Relaxed structures from a DFT study of an adlayer of C2H4 on Ir(211)

They can include metastable forms and reference structures, such as a clean host or a free molecule. Learned potentials proposed many of the starting structures, and made any amorphous part.

A slab (C6H12Ir72), relaxed in rev-vdW-DF2 with the first 36 atoms held:
90
Lattice="10.5678 0 0 -2.1136 10.3543 0 0 0 25" pbc="T T F"
Ir 9.511 0.863 6
Ir 7.397 2.589 6
Ir 5.284 4.314 6
Ir 3.17 6.04 6
Ir 1.057 7.766 6
Ir -1.057 9.492 6
Ir 3.523 0 6.788
Ir 1.409 1.726 6.788
Ir -0.705 3.451 6.788
Ir 7.75 5.177 6.788
Ir 5.636 6.903 6.788
Ir 3.523 8.629 6.788
Ir 5.988 0.863 7.575
Ir 3.875 2.589 7.575
Ir 1.761 4.314 7.575
Ir -0.352 6.04 7.575
Ir 8.102 7.766 7.575
Ir 5.988 9.492 7.575
Ir 0 0 8.363
Ir 8.454 1.726 8.363
Ir 6.341 3.451 8.363
Ir 4.227 5.177 8.363
Ir 2.114 6.903 8.363
Ir 0 8.629 8.363
Ir 2.466 0.863 9.151
Ir 0.352 2.589 9.151
Ir 8.806 4.314 9.151
Ir 6.693 6.04 9.151
Ir 4.579 7.766 9.151
Ir 2.466 9.492 9.151
Ir 7.045 0 9.938
Ir 4.932 1.726 9.938
Ir 2.818 3.451 9.938
Ir 0.705 5.177 9.938
Ir -1.409 6.903 9.938
Ir 7.045 8.629 9.938
Ir 9.493 0.843 10.72
Ir 7.38 2.568 10.713
Ir 5.266 4.295 10.715
Ir 3.154 6.021 10.714
Ir 1.038 7.745 10.715
Ir -1.071 9.473 10.714
Ir 1.395 1.703 11.46
Ir 9.842 3.433 11.456
Ir 7.732 5.157 11.46
Ir 5.618 6.886 11.464
Ir 3.509 8.607 11.457
Ir 1.391 10.339 11.456
Ir 6.01 0.87 12.261
Ir 3.887 2.609 12.284
Ir 1.765 4.335 12.256
Ir -0.359 6.067 12.302
Ir 8.104 7.766 12.26
Ir 6.014 9.49 12.311
Ir 0.01 0.005 13.117
Ir 8.458 1.731 13.13
Ir 6.341 3.459 13.126
Ir 4.23 5.181 13.13
Ir 2.114 6.908 13.125
Ir 0.004 8.648 13.124
Ir 2.461 0.86 13.789
Ir 0.335 2.569 13.773
Ir 8.793 4.293 13.778
Ir 6.672 6.014 13.77
Ir 4.551 7.751 13.778
Ir 2.443 9.471 13.772
Ir 4.893 1.628 14.535
Ir 2.723 3.401 14.539
Ir 0.651 5.081 14.542
Ir 9.143 6.839 14.537
Ir 4.832 10.291 14.542
Ir 7.001 8.589 14.585
C 8.339 8.159 16.255
C 7.027 0.992 16.378
H 8.025 1.45 16.434
C 5.893 1.954 16.366
H 6.183 3.014 16.392
C 2.833 4.449 16.369
H 3.821 4.929 16.4
C 1.679 5.388 16.374
H 1.947 6.453 16.409
H 8.818 7.124 16.453
H -1.543 8.979 16.479
C 6.955 8.243 16.673
H 6.422 7.324 16.932
H 6.915 0.172 17.107
H 5.098 1.737 17.099
H 2.76 3.629 17.104
H 0.896 5.145 17.112
H 6.652 9.123 17.246

A slab (C6H12Ir72), relaxed in rev-vdW-DF2 with the first 36 atoms held:
90
Lattice="10.5678 0 0 -2.1136 10.3543 0 0 0 25" pbc="T T F"
Ir 9.511 0.863 6
Ir 7.397 2.589 6
Ir 5.284 4.314 6
Ir 3.17 6.04 6
Ir 1.057 7.766 6
Ir -1.057 9.492 6
Ir 3.523 0 6.788
Ir 1.409 1.726 6.788
Ir -0.705 3.451 6.788
Ir 7.75 5.177 6.788
Ir 5.636 6.903 6.788
Ir 3.523 8.629 6.788
Ir 5.988 0.863 7.575
Ir 3.875 2.589 7.575
Ir 1.761 4.314 7.575
Ir -0.352 6.04 7.575
Ir 8.102 7.766 7.575
Ir 5.988 9.492 7.575
Ir 0 0 8.363
Ir 8.454 1.726 8.363
Ir 6.341 3.451 8.363
Ir 4.227 5.177 8.363
Ir 2.114 6.903 8.363
Ir 0 8.629 8.363
Ir 2.466 0.863 9.151
Ir 0.352 2.589 9.151
Ir 8.806 4.314 9.151
Ir 6.693 6.04 9.151
Ir 4.579 7.766 9.151
Ir 2.466 9.492 9.151
Ir 7.045 0 9.938
Ir 4.932 1.726 9.938
Ir 2.818 3.451 9.938
Ir 0.705 5.177 9.938
Ir -1.409 6.903 9.938
Ir 7.045 8.629 9.938
Ir 9.495 0.843 10.71
Ir 7.381 2.57 10.717
Ir 5.269 4.296 10.714
Ir 3.153 6.023 10.716
Ir 1.04 7.744 10.722
Ir -1.074 9.467 10.724
Ir 1.389 1.703 11.455
Ir 9.845 3.431 11.461
Ir 7.733 5.159 11.464
Ir 5.621 6.88 11.458
Ir 3.503 8.61 11.456
Ir 1.398 10.333 11.453
Ir 5.999 0.88 12.282
Ir 3.888 2.6 12.252
Ir 1.772 4.326 12.262
Ir -0.363 6.053 12.283
Ir 8.121 7.765 12.309
Ir 6.006 9.501 12.256
Ir 0.004 0.004 13.127
Ir 8.454 1.725 13.118
Ir 6.344 3.455 13.129
Ir 4.224 5.177 13.126
Ir 2.113 6.909 13.147
Ir 0.009 8.636 13.122
Ir 2.447 0.843 13.77
Ir 0.341 2.573 13.78
Ir 8.796 4.285 13.775
Ir 6.673 6.027 13.782
Ir 4.557 7.737 13.772
Ir 2.452 9.485 13.786
Ir 4.835 1.668 14.541
Ir 2.766 3.364 14.543
Ir 0.668 5.084 14.49
Ir 6.938 8.583 14.539
Ir 4.879 10.252 14.531
Ir 9.144 6.849 14.582
C 7.967 0.238 16.367
H 8.221 1.307 16.413
C 4.946 2.707 16.373
H 5.936 3.185 16.41
C 3.793 3.65 16.375
H 4.066 4.714 16.415
C 7.021 9.669 16.357
H 7.997 10.176 16.375
C -0.698 7.532 16.485
H 0.373 7.332 16.583
H -0.977 8.578 16.636
C 8.925 6.493 16.712
H 9.269 5.493 16.986
H 7.911 6.728 17.041
H 4.867 1.885 17.105
H 3.007 3.406 17.108
H 6.969 8.864 17.111
H 5.07 10.333 17.099

A slab (C8H16Ir72), relaxed in rev-vdW-DF2 with the first 36 atoms held:
96
Lattice="10.5678 0 0 -2.1136 10.3543 0 0 0 25" pbc="T T F"
Ir 9.511 0.863 6
Ir 7.397 2.589 6
Ir 5.284 4.314 6
Ir 3.17 6.04 6
Ir 1.057 7.766 6
Ir -1.057 9.492 6
Ir 3.523 0 6.788
Ir 1.409 1.726 6.788
Ir -0.705 3.451 6.788
Ir 7.75 5.177 6.788
Ir 5.636 6.903 6.788
Ir 3.523 8.629 6.788
Ir 5.988 0.863 7.575
Ir 3.875 2.589 7.575
Ir 1.761 4.314 7.575
Ir -0.352 6.04 7.575
Ir 8.102 7.766 7.575
Ir 5.988 9.492 7.575
Ir 0 0 8.363
Ir 8.454 1.726 8.363
Ir 6.341 3.451 8.363
Ir 4.227 5.177 8.363
Ir 2.114 6.903 8.363
Ir 0 8.629 8.363
Ir 2.466 0.863 9.151
Ir 0.352 2.589 9.151
Ir 8.806 4.314 9.151
Ir 6.693 6.04 9.151
Ir 4.579 7.766 9.151
Ir 2.466 9.492 9.151
Ir 7.045 0 9.938
Ir 4.932 1.726 9.938
Ir 2.818 3.451 9.938
Ir 0.705 5.177 9.938
Ir -1.409 6.903 9.938
Ir 7.045 8.629 9.938
Ir 9.496 0.844 10.707
Ir 7.376 2.569 10.719
Ir 5.269 4.29 10.719
Ir 3.155 6.021 10.707
Ir 1.036 7.746 10.719
Ir -1.071 9.467 10.719
Ir 1.397 1.703 11.458
Ir 9.844 3.434 11.458
Ir 7.74 5.165 11.459
Ir 5.624 6.88 11.457
Ir 3.503 8.612 11.458
Ir 1.399 10.342 11.46
Ir 5.984 0.88 12.301
Ir 3.893 2.588 12.301
Ir 1.777 4.333 12.254
Ir -0.356 6.058 12.301
Ir 8.12 7.765 12.301
Ir 6.004 9.51 12.254
Ir 0.005 0.001 13.117
Ir 8.455 1.731 13.116
Ir 6.349 3.462 13.126
Ir 4.232 5.179 13.116
Ir 2.114 6.908 13.117
Ir 0.009 8.639 13.126
Ir 2.447 0.845 13.779
Ir 0.332 2.564 13.769
Ir 8.793 4.292 13.779
Ir 6.674 6.022 13.779
Ir 4.559 7.741 13.769
Ir 2.452 9.469 13.779
Ir 2.715 3.396 14.524
Ir 0.671 5.065 14.524
Ir 6.942 8.573 14.524
Ir 4.898 10.242 14.524
Ir 4.902 1.688 14.589
Ir 9.127 6.864 14.59
C 8.037 0.229 16.339
H 8.333 1.288 16.345
C 2.845 4.467 16.34
H 3.822 4.971 16.344
C 1.692 5.403 16.341
C 7.074 9.643 16.339
H 8.053 10.143 16.347
H 1.983 6.463 16.352
C 5.515 2.438 16.502
C -0.836 7.603 16.509
H 6.588 2.308 16.641
H 5.172 3.463 16.642
C 4.625 1.347 16.711
C 8.839 6.513 16.708
H 0.236 7.471 16.653
H -1.177 8.628 16.652
H 5.01 0.368 17.005
H 3.589 1.528 17.006
H 9.223 5.532 16.999
H 7.803 6.694 16.999
H 7.273 0.016 17.105
H 2.793 3.675 17.105
H 0.927 5.184 17.106
H 7.017 8.851 17.105

A slab (C8H16Ir72), relaxed in rev-vdW-DF2 with the first 36 atoms held:
96
Lattice="10.5678 0 0 -2.1136 10.3543 0 0 0 25" pbc="T T F"
Ir 9.511 0.863 6
Ir 7.397 2.589 6
Ir 5.284 4.314 6
Ir 3.17 6.04 6
Ir 1.057 7.766 6
Ir -1.057 9.492 6
Ir 3.523 0 6.788
Ir 1.409 1.726 6.788
Ir -0.705 3.451 6.788
Ir 7.75 5.177 6.788
Ir 5.636 6.903 6.788
Ir 3.523 8.629 6.788
Ir 5.988 0.863 7.575
Ir 3.875 2.589 7.575
Ir 1.761 4.314 7.575
Ir -0.352 6.04 7.575
Ir 8.102 7.766 7.575
Ir 5.988 9.492 7.575
Ir 0 0 8.363
Ir 8.454 1.726 8.363
Ir 6.341 3.451 8.363
Ir 4.227 5.177 8.363
Ir 2.114 6.903 8.363
Ir 0 8.629 8.363
Ir 2.466 0.863 9.151
Ir 0.352 2.589 9.151
Ir 8.806 4.314 9.151
Ir 6.693 6.04 9.151
Ir 4.579 7.766 9.151
Ir 2.466 9.492 9.151
Ir 7.045 0 9.938
Ir 4.932 1.726 9.938
Ir 2.818 3.451 9.938
Ir 0.705 5.177 9.938
Ir -1.409 6.903 9.938
Ir 7.045 8.629 9.938
Ir 9.496 0.844 10.707
Ir 7.377 2.569 10.719
Ir 5.269 4.29 10.719
Ir 3.155 6.021 10.707
Ir 1.036 7.746 10.719
Ir -1.071 9.467 10.719
Ir 1.397 1.703 11.458
Ir 9.844 3.435 11.458
Ir 7.74 5.165 11.459
Ir 5.624 6.88 11.458
Ir 3.503 8.612 11.458
Ir 1.399 10.342 11.459
Ir 5.984 0.881 12.301
Ir 3.893 2.588 12.301
Ir 1.777 4.333 12.254
Ir -0.356 6.058 12.301
Ir 8.12 7.765 12.301
Ir 6.004 9.51 12.254
Ir 0.005 0.002 13.117
Ir 8.455 1.731 13.117
Ir 6.349 3.462 13.125
Ir 4.232 5.179 13.116
Ir 2.114 6.908 13.116
Ir 0.009 8.639 13.126
Ir 2.447 0.845 13.779
Ir 0.333 2.564 13.77
Ir 8.793 4.293 13.779
Ir 6.675 6.022 13.779
Ir 4.56 7.741 13.769
Ir 2.452 9.47 13.779
Ir 2.716 3.397 14.523
Ir 0.672 5.066 14.524
Ir 6.942 8.572 14.524
Ir 4.898 10.242 14.524
Ir 4.902 1.689 14.59
Ir 9.129 6.865 14.589
C 8.03 0.222 16.344
C 2.848 4.47 16.339
H 3.828 4.968 16.345
C 1.699 5.411 16.337
H 1.996 6.47 16.341
C 7.066 9.636 16.345
H 8.327 1.281 16.355
H 8.045 10.135 16.358
C 5.518 2.441 16.5
C -0.825 7.615 16.502
H 6.591 2.308 16.638
H 5.178 3.467 16.637
H 0.248 7.483 16.64
H -1.167 8.64 16.642
C 4.625 1.353 16.711
C 8.851 6.524 16.71
H 5.008 0.373 17.005
H 3.59 1.536 17.005
H 9.235 5.545 17.003
H 7.815 6.707 17.004
H 7.262 0.008 17.105
H 2.789 3.678 17.104
H 0.935 5.201 17.104
H 7.004 8.84 17.105

A slab (C8H16Ir72), relaxed in rev-vdW-DF2 with the first 36 atoms held:
96
Lattice="10.5678 0 0 -2.1136 10.3543 0 0 0 25" pbc="T T F"
Ir 9.511 0.863 6
Ir 7.397 2.589 6
Ir 5.284 4.314 6
Ir 3.17 6.04 6
Ir 1.057 7.766 6
Ir -1.057 9.492 6
Ir 3.523 0 6.788
Ir 1.409 1.726 6.788
Ir -0.705 3.451 6.788
Ir 7.75 5.177 6.788
Ir 5.636 6.903 6.788
Ir 3.523 8.629 6.788
Ir 5.988 0.863 7.575
Ir 3.875 2.589 7.575
Ir 1.761 4.314 7.575
Ir -0.352 6.04 7.575
Ir 8.102 7.766 7.575
Ir 5.988 9.492 7.575
Ir 0 0 8.363
Ir 8.454 1.726 8.363
Ir 6.341 3.451 8.363
Ir 4.227 5.177 8.363
Ir 2.114 6.903 8.363
Ir 0 8.629 8.363
Ir 2.466 0.863 9.151
Ir 0.352 2.589 9.151
Ir 8.806 4.314 9.151
Ir 6.693 6.04 9.151
Ir 4.579 7.766 9.151
Ir 2.466 9.492 9.151
Ir 7.045 0 9.938
Ir 4.932 1.726 9.938
Ir 2.818 3.451 9.938
Ir 0.705 5.177 9.938
Ir -1.409 6.903 9.938
Ir 7.045 8.629 9.938
Ir 9.494 0.845 10.704
Ir 7.377 2.57 10.719
Ir 5.269 4.292 10.718
Ir 3.158 6.022 10.713
Ir 1.037 7.743 10.72
Ir -1.072 9.466 10.715
Ir 1.394 1.705 11.458
Ir 9.847 3.437 11.461
Ir 7.741 5.166 11.46
Ir 5.628 6.883 11.458
Ir 3.505 8.612 11.456
Ir 1.399 10.34 11.453
Ir 5.976 0.893 12.3
Ir 3.874 2.594 12.305
Ir 1.77 4.33 12.267
Ir -0.345 6.037 12.327
Ir 8.126 7.762 12.299
Ir 6 9.514 12.254
Ir 8.452 1.731 13.12
Ir 6.354 3.468 13.127
Ir 4.243 5.19 13.126
Ir 2.118 6.909 13.117
Ir 0.01 8.641 13.122
Ir -2.112 10.352 13.112
Ir 2.442 0.823 13.762
Ir 0.317 2.549 13.76
Ir 8.79 4.29 13.781
Ir 6.685 6.03 13.784
Ir 4.561 7.745 13.77
Ir 2.453 9.474 13.776
Ir 2.772 3.366 14.506
Ir 6.941 8.586 14.523
Ir 4.884 10.249 14.52
Ir 4.884 1.697 14.583
Ir 0.686 5.119 14.582
Ir 9.138 6.882 14.587
C 7.98 0.257 16.343
C 1.626 4.182 16.316
C 7.034 9.693 16.328
H 7.999 10.221 16.317
H 8.25 1.323 16.363
H 2.719 3.786 16.36
H 2.421 6.219 16.374
C -0.86 7.779 16.448
C 5.441 2.499 16.499
C 1.519 5.608 16.479
H -1.256 8.787 16.546
H 6.52 2.422 16.641
H 5.05 3.512 16.622
H 0.223 7.73 16.556
C 4.603 1.368 16.711
C 8.881 6.652 16.724
H 0.95 3.506 16.846
H 5.032 0.413 17.019
H 3.557 1.502 16.997
H 7.841 6.797 17.022
H 7.222 0.02 17.108
H 9.312 5.708 17.065
H 7.009 8.909 17.104
H 0.789 5.981 17.199

A slab (C8H16Ir72), relaxed in rev-vdW-DF2 with the first 36 atoms held:
96
Lattice="10.5678 0 0 -2.1136 10.3543 0 0 0 25" pbc="T T F"
Ir 9.511 0.863 6
Ir 7.397 2.589 6
Ir 5.284 4.314 6
Ir 3.17 6.04 6
Ir 1.057 7.766 6
Ir -1.057 9.492 6
Ir 3.523 0 6.788
Ir 1.409 1.726 6.788
Ir -0.705 3.451 6.788
Ir 7.75 5.177 6.788
Ir 5.636 6.903 6.788
Ir 3.523 8.629 6.788
Ir 5.988 0.863 7.575
Ir 3.875 2.589 7.575
Ir 1.761 4.314 7.575
Ir -0.352 6.04 7.575
Ir 8.102 7.766 7.575
Ir 5.988 9.492 7.575
Ir 0 0 8.363
Ir 8.454 1.726 8.363
Ir 6.341 3.451 8.363
Ir 4.227 5.177 8.363
Ir 2.114 6.903 8.363
Ir 0 8.629 8.363
Ir 2.466 0.863 9.151
Ir 0.352 2.589 9.151
Ir 8.806 4.314 9.151
Ir 6.693 6.04 9.151
Ir 4.579 7.766 9.151
Ir 2.466 9.492 9.151
Ir 7.045 0 9.938
Ir 4.932 1.726 9.938
Ir 2.818 3.451 9.938
Ir 0.705 5.177 9.938
Ir -1.409 6.903 9.938
Ir 7.045 8.629 9.938
Ir 9.499 0.843 10.719
Ir 7.389 2.576 10.708
Ir 5.273 4.303 10.713
Ir 3.154 6.024 10.714
Ir 1.043 7.749 10.722
Ir -1.07 9.475 10.717
Ir 1.406 1.692 11.485
Ir 9.849 3.429 11.461
Ir 7.735 5.152 11.457
Ir 5.611 6.889 11.46
Ir 3.499 8.614 11.479
Ir 1.387 10.332 11.488
Ir 5.988 0.863 12.243
Ir 3.887 2.598 12.272
Ir 1.771 4.328 12.256
Ir -0.34 6.054 12.285
Ir 8.11 7.776 12.26
Ir 6.004 9.51 12.284
Ir 0 0.003 13.118
Ir 8.455 1.732 13.12
Ir 6.34 3.449 13.132
Ir 4.232 5.178 13.125
Ir 2.12 6.903 13.109
Ir -0.02 8.611 13.084
Ir 0.334 2.57 13.776
Ir 8.8 4.304 13.783
Ir 6.668 6.008 13.764
Ir 4.574 7.769 13.789
Ir 2.49 0.856 13.897
Ir 2.432 9.48 13.879
Ir 4.97 1.707 14.544
Ir 2.733 3.419 14.541
Ir 0.66 5.081 14.548
Ir 4.874 10.31 14.544
Ir 9.052 6.823 14.56
Ir 6.99 8.507 14.554
C 2.617 0.061 15.886
C 1.6 9.389 15.853
H 1.239 8.358 15.955
H -0.496 10.002 16.063
C 7.145 1.003 16.37
H 8.142 1.467 16.401
C 6.006 1.965 16.371
H 6.299 3.023 16.422
C 2.833 4.458 16.37
H 3.809 4.962 16.408
C 1.656 5.372 16.39
H 1.911 6.439 16.463
C 8.895 7.597 16.523
C 7.788 8.6 16.499
H 2.808 0.894 16.576
H 2.421 9.581 16.56
H 8.094 9.64 16.685
H -0.689 7.995 16.807
H 7.062 0.188 17.11
H 5.218 1.734 17.11
H 2.78 3.629 17.099
H 0.875 5.097 17.119
H 8.661 6.689 17.104
H 6.918 8.335 17.123

A slab (C10H20Ir72), relaxed in rev-vdW-DF2 with the first 36 atoms held:
102
Lattice="10.5678 0 0 -2.1136 10.3543 0 0 0 25" pbc="T T F"
Ir 9.511 0.863 6
Ir 7.397 2.589 6
Ir 5.284 4.314 6
Ir 3.17 6.04 6
Ir 1.057 7.766 6
Ir -1.057 9.492 6
Ir 3.523 0 6.788
Ir 1.409 1.726 6.788
Ir -0.705 3.451 6.788
Ir 7.75 5.177 6.788
Ir 5.636 6.903 6.788
Ir 3.523 8.629 6.788
Ir 5.988 0.863 7.575
Ir 3.875 2.589 7.575
Ir 1.761 4.314 7.575
Ir -0.352 6.04 7.575
Ir 8.102 7.766 7.575
Ir 5.988 9.492 7.575
Ir 0 0 8.363
Ir 8.454 1.726 8.363
Ir 6.341 3.451 8.363
Ir 4.227 5.177 8.363
Ir 2.114 6.903 8.363
Ir 0 8.629 8.363
Ir 2.466 0.863 9.151
Ir 0.352 2.589 9.151
Ir 8.806 4.314 9.151
Ir 6.693 6.04 9.151
Ir 4.579 7.766 9.151
Ir 2.466 9.492 9.151
Ir 7.045 0 9.938
Ir 4.932 1.726 9.938
Ir 2.818 3.451 9.938
Ir 0.705 5.177 9.938
Ir -1.409 6.903 9.938
Ir 7.045 8.629 9.938
Ir 9.508 0.853 10.712
Ir 7.389 2.581 10.708
Ir 5.276 4.306 10.715
Ir 3.158 6.028 10.715
Ir 1.047 7.751 10.722
Ir -1.063 9.483 10.712
Ir 1.408 1.691 11.486
Ir 9.845 3.436 11.464
Ir 7.727 5.162 11.481
Ir 5.612 6.885 11.492
Ir 3.51 8.603 11.511
Ir 1.392 10.331 11.491
Ir 5.989 0.865 12.243
Ir 8.1 7.76 12.249
Ir 3.884 2.594 12.273
Ir 1.767 4.325 12.26
Ir -0.338 6.056 12.283
Ir 6.003 9.504 12.268
Ir 8.46 1.731 13.115
Ir 6.344 3.448 13.111
Ir 4.208 5.155 13.076
Ir 2.112 6.899 13.094
Ir -0.02 8.614 13.081
Ir 8.451 10.353 13.127
Ir 0.332 2.566 13.768
Ir 8.802 4.32 13.784
Ir 2.494 0.852 13.896
Ir 6.648 6.024 13.879
Ir 4.615 7.775 13.885
Ir 2.444 9.493 13.869
Ir 4.886 10.341 14.544
Ir 4.973 1.72 14.552
Ir 2.722 3.41 14.565
Ir 0.645 5.067 14.563
Ir 9.09 6.844 14.565
Ir 7.077 8.603 14.554
C 5.761 5.917 15.835
C 1.644 9.37 15.85
C 2.657 0.037 15.884
H 5.387 4.889 15.912
C 4.669 6.949 15.861
H 3.664 6.535 16
H 1.297 8.332 15.953
H -0.454 9.976 16.06
C 7.162 1.018 16.368
H 8.157 1.487 16.406
C 6.018 1.976 16.377
H 6.32 3.032 16.434
C 2.515 4.128 16.54
C 1.401 5.126 16.527
C 8.956 7.607 16.531
C 7.866 8.632 16.508
H 2.848 0.87 16.575
H 6.566 6.089 16.562
H 4.843 7.77 16.571
H 2.468 9.571 16.551
H 1.706 6.16 16.749
H 8.195 9.662 16.716
H -0.623 7.987 16.823
H 3.489 4.526 16.861
H 7.082 0.198 17.104
H 5.236 1.745 17.122
H 2.27 3.206 17.096
H 0.526 4.845 17.137
H 8.71 6.703 17.114
H 6.992 8.381 17.133

A slab (C10H20Ir72), relaxed in rev-vdW-DF2 with the first 36 atoms held:
102
Lattice="10.5678 0 0 -2.1136 10.3543 0 0 0 25" pbc="T T F"
Ir 9.511 0.863 6
Ir 7.397 2.589 6
Ir 5.284 4.314 6
Ir 3.17 6.04 6
Ir 1.057 7.766 6
Ir -1.057 9.492 6
Ir 3.523 0 6.788
Ir 1.409 1.726 6.788
Ir -0.705 3.451 6.788
Ir 7.75 5.177 6.788
Ir 5.636 6.903 6.788
Ir 3.523 8.629 6.788
Ir 5.988 0.863 7.575
Ir 3.875 2.589 7.575
Ir 1.761 4.314 7.575
Ir -0.352 6.04 7.575
Ir 8.102 7.766 7.575
Ir 5.988 9.492 7.575
Ir 0 0 8.363
Ir 8.454 1.726 8.363
Ir 6.341 3.451 8.363
Ir 4.227 5.177 8.363
Ir 2.114 6.903 8.363
Ir 0 8.629 8.363
Ir 2.466 0.863 9.151
Ir 0.352 2.589 9.151
Ir 8.806 4.314 9.151
Ir 6.693 6.04 9.151
Ir 4.579 7.766 9.151
Ir 2.466 9.492 9.151
Ir 7.045 0 9.938
Ir 4.932 1.726 9.938
Ir 2.818 3.451 9.938
Ir 0.705 5.177 9.938
Ir -1.409 6.903 9.938
Ir 7.045 8.629 9.938
Ir 9.501 0.85 10.7
Ir 7.376 2.571 10.713
Ir 5.268 4.291 10.72
Ir 3.159 6.023 10.711
Ir 1.039 7.746 10.718
Ir -1.069 9.467 10.711
Ir 1.397 1.703 11.456
Ir 9.843 3.436 11.457
Ir 7.738 5.171 11.459
Ir 5.606 6.891 11.496
Ir 3.518 8.597 11.495
Ir 1.405 10.342 11.46
Ir 5.991 9.499 12.25
Ir 5.986 0.878 12.294
Ir 3.892 2.595 12.305
Ir 1.773 4.326 12.262
Ir -0.35 6.058 12.303
Ir 8.117 7.764 12.29
Ir 0.004 -0.001 13.106
Ir 8.456 1.73 13.106
Ir 6.354 3.465 13.123
Ir 4.22 5.16 13.092
Ir 2.099 6.891 13.078
Ir 0.014 8.642 13.119
Ir 2.456 0.842 13.773
Ir 0.328 2.553 13.754
Ir 8.787 4.302 13.774
Ir 6.705 6.021 13.771
Ir 2.452 9.497 13.773
Ir 4.533 7.701 14.034
Ir 7.007 8.636 14.522
Ir 4.933 10.299 14.525
Ir 4.907 1.7 14.594
Ir 2.694 3.372 14.552
Ir 0.642 5.033 14.554
Ir 9.149 6.884 14.59
H 2.694 6.757 15.851
C 3.513 7.468 15.95
H 5.042 5.922 16.108
C 4.843 6.997 16.09
H 10.283 0.005 16.195
C 8.135 0.348 16.295
H 8.378 1.421 16.288
C 7.216 9.814 16.269
H 3.231 8.43 16.386
C 5.486 2.47 16.508
C 2.474 4.033 16.543
C -0.738 7.682 16.458
H 6.569 2.433 16.627
C 1.181 4.781 16.582
H 0.33 7.504 16.589
H 5.568 7.599 16.643
H -1.026 8.729 16.558
C 4.698 1.3 16.709
H 5.053 3.455 16.683
C 8.889 6.645 16.724
H 3.344 4.653 16.805
H 5.18 0.364 17.001
H 3.656 1.38 17.023
H 0.358 4.191 17.016
H 7.874 6.896 17.039
H 7.412 0.108 17.096
H 2.479 3.104 17.137
H 9.231 5.664 17.058
H 1.235 5.768 17.068
H 7.254 9.071 17.084

A slab (C10H20Ir72), relaxed in rev-vdW-DF2 with the first 36 atoms held:
102
Lattice="10.5678 0 0 -2.1136 10.3543 0 0 0 25" pbc="T T F"
Ir 9.511 0.863 6
Ir 7.397 2.589 6
Ir 5.284 4.314 6
Ir 3.17 6.04 6
Ir 1.057 7.766 6
Ir -1.057 9.492 6
Ir 3.523 0 6.788
Ir 1.409 1.726 6.788
Ir -0.705 3.451 6.788
Ir 7.75 5.177 6.788
Ir 5.636 6.903 6.788
Ir 3.523 8.629 6.788
Ir 5.988 0.863 7.575
Ir 3.875 2.589 7.575
Ir 1.761 4.314 7.575
Ir -0.352 6.04 7.575
Ir 8.102 7.766 7.575
Ir 5.988 9.492 7.575
Ir 0 0 8.363
Ir 8.454 1.726 8.363
Ir 6.341 3.451 8.363
Ir 4.227 5.177 8.363
Ir 2.114 6.903 8.363
Ir 0 8.629 8.363
Ir 2.466 0.863 9.151
Ir 0.352 2.589 9.151
Ir 8.806 4.314 9.151
Ir 6.693 6.04 9.151
Ir 4.579 7.766 9.151
Ir 2.466 9.492 9.151
Ir 7.045 0 9.938
Ir 4.932 1.726 9.938
Ir 2.818 3.451 9.938
Ir 0.705 5.177 9.938
Ir -1.409 6.903 9.938
Ir 7.045 8.629 9.938
Ir 9.5 0.841 10.71
Ir 7.392 2.583 10.693
Ir 5.265 4.299 10.712
Ir 3.156 6.018 10.716
Ir 1.036 7.754 10.723
Ir -1.071 9.467 10.731
Ir 1.408 1.707 11.47
Ir 9.854 3.437 11.456
Ir 7.728 5.161 11.458
Ir 5.626 6.896 11.46
Ir 3.5 8.604 11.461
Ir 1.397 10.328 11.465
Ir 6.001 0.874 12.239
Ir 3.852 2.592 12.308
Ir 1.773 4.322 12.299
Ir -0.341 6.076 12.271
Ir 8.105 7.783 12.319
Ir 6.01 9.491 12.299
Ir 10.546 0.023 13.095
Ir 8.452 1.728 13.108
Ir 6.334 3.447 13.098
Ir 4.234 5.191 13.12
Ir 2.115 6.886 13.101
Ir -0.015 8.627 13.293
Ir 2.465 0.88 13.819
Ir 0.323 2.584 13.772
Ir 8.776 4.268 13.754
Ir 6.666 6.003 13.767
Ir 4.558 7.751 13.77
Ir 2.504 9.469 13.835
Ir 4.957 1.674 14.522
Ir 4.872 10.336 14.531
Ir 2.799 3.453 14.594
Ir 0.576 5.094 14.551
Ir 9.062 6.722 14.578
Ir 6.987 8.558 14.606
C 0.229 9.397 15.291
H 2.085 0.183 15.51
C 1.622 9.1 15.721
H -0.619 8.954 15.827
H 1.771 8.054 16.015
C 7.13 1.08 16.331
H 8.126 1.55 16.34
C 6.005 2.053 16.315
H 6.327 3.105 16.293
C 3.415 4.245 16.486
H 2.027 9.785 16.483
H 4.5 4.203 16.584
H 2.991 5.237 16.648
C 0.313 5.656 16.566
C -0.963 6.431 16.607
C 7.438 9.177 16.613
C 2.627 3.079 16.716
C 6.478 8.126 16.666
H 7.142 10.211 16.783
H 1.191 6.235 16.891
H 6.79 7.118 16.947
H 5.428 8.346 16.873
H 8.467 8.964 16.904
H 3.111 2.143 17.005
H 8.765 5.858 17.034
H 7.043 0.302 17.11
H 5.25 1.886 17.102
H 1.593 3.167 17.05
H 0.271 4.697 17.109
H -0.876 7.404 17.112
